Relaxed crystal structures

MgIr2S4 (Fd-3m), relaxed in r2SCAN:
{"group": "Fd-3m", "origin": 2, "cell": {"a": 10.152}, "sites": [["Mg", "8a", 0.125, 0.125, 0.125], ["Ir", "16d", 0.5, 0.5, 0.5], ["S", "32e", 0.2663, 0.2663, 0.2663]]}

MgCo2S4 (Fd-3m), relaxed in r2SCAN:
{"group": "Fd-3m", "origin": 2, "cell": {"a": 9.758}, "sites": [["Mg", "8a", 0.125, 0.125, 0.125], ["Co", "16d", 0.5, 0.5, 0.5], ["S", "32e", 0.2674, 0.2674, 0.2674]]}
